Relaxed structures: I41/a BaWO4(001) on Fm-3m NaCl(100)

1 cell of BaWO4(001) on 2 of NaCl(100), with [010] along [001]; the film is strained by −1.0% and −1.0% in the plane and +0.2% along its normal. The learned potential PET-MAD placed the film on the substrate, for up to three pairs of terminations. DFT then relaxed up to 6 Å on each side of the interface, with the rest of the substrate held and the rest of the film rigid, and the same atoms of each slab alone.

The interface (6 Ba, 14 Cl, 14 Na, 24 O and 6 W atoms), relaxed in r2SCAN+rVV10:
64
Lattice="3.9255 3.9255 0 -3.9255 3.9255 0 0 0 50.4" pbc="T T F"
Cl -1.96 1.96 6.949
Cl -1.96 5.886 6.949
Na -3.922 3.925 7.055
Na 0.003 3.925 7.055
Na -1.952 1.968 9.763
Cl -3.923 3.925 9.794
Cl 0.002 3.925 9.794
Na -1.952 5.893 9.763
Na 0 0 12.561
Cl -1.963 1.963 12.561
Cl 1.963 1.963 12.561
Na 0 3.926 12.561
Cl 0 0 15.337
Na -1.963 1.963 15.337
Na 1.963 1.963 15.337
Cl 0 3.926 15.337
Na 0 0 18.112
Cl -1.963 1.963 18.112
Cl 1.963 1.963 18.112
Na 0 3.926 18.112
Na -1.947 2.013 20.912
Cl 0.042 3.942 20.881
Cl 3.878 3.909 20.881
Na -1.983 5.838 20.911
Na 3.754 3.865 23.62
Na 0.162 3.985 23.62
Cl -1.901 2.134 23.717
Cl -2.034 5.716 23.717
O 3.382 3.675 25.88
O 0.533 4.175 25.879
Ba -1.968 3.925 26.73
W 1.957 3.925 26.901
O 1.651 2.437 27.85
O 2.261 5.413 27.85
O -0.358 4.451 28.911
O 0.346 7.325 28.91
Ba -0.007 1.962 29.941
W -0.007 5.888 29.911
O 1.423 5.542 30.924
O -1.437 6.235 30.921
O -0.54 3.577 32.055
O -3.4 4.273 32.053
W -1.971 3.923 33.063
Ba 1.956 3.924 33.061
O -2.318 2.491 34.071
O -1.625 5.355 34.072
O -0.353 0.528 35.201
O 0.34 3.393 35.199
W -0.007 1.961 36.208
Ba -0.009 5.886 36.211
O 1.423 1.617 37.219
O -1.437 2.31 37.217
O 0.525 4.273 38.348
O 3.386 3.577 38.35
Ba -1.97 3.925 39.356
W 1.954 3.922 39.356
O 1.586 2.493 40.357
O 2.317 5.352 40.358
O -0.369 4.39 41.494
O 0.346 7.38 41.488
W -0.013 5.887 42.43
Ba -0.013 1.959 42.531
O 1.397 5.58 43.447
O -1.424 6.204 43.443

The strained slab of I41/a BaWO4(001) alone (6 Ba, 24 O and 6 W atoms), relaxed in r2SCAN+rVV10:
36
Lattice="3.9255 3.9255 0 -3.9255 3.9255 0 0 0 30.72" pbc="T T F"
O 3.355 3.629 6.566
O 0.547 4.238 6.569
Ba -1.974 3.925 7.474
W 1.951 3.929 7.592
O 1.604 2.428 8.528
O 2.297 5.423 8.538
O -0.368 4.457 9.632
O 0.349 7.321 9.631
W -0.007 5.889 10.637
Ba -0.008 1.964 10.651
O 1.422 5.543 11.648
O -1.438 6.236 11.645
O -0.54 3.579 12.779
O -3.401 4.274 12.776
W -1.972 3.925 13.787
Ba 1.955 3.926 13.785
O -2.319 2.492 14.795
O -1.626 5.356 14.796
O -0.354 0.53 15.924
O 0.34 3.394 15.923
W -0.007 1.963 16.931
Ba -0.009 5.888 16.934
O 1.423 1.618 17.943
O -1.438 2.311 17.941
O 3.385 3.579 19.074
O 0.525 4.274 19.072
Ba -1.97 3.926 20.08
W 1.954 3.924 20.08
O 1.585 2.495 21.081
O 2.317 5.354 21.081
O -0.369 4.392 22.218
O 0.345 7.381 22.212
W -0.013 5.888 23.154
Ba -0.013 1.961 23.255
O 1.397 5.581 24.171
O -1.424 6.205 24.167
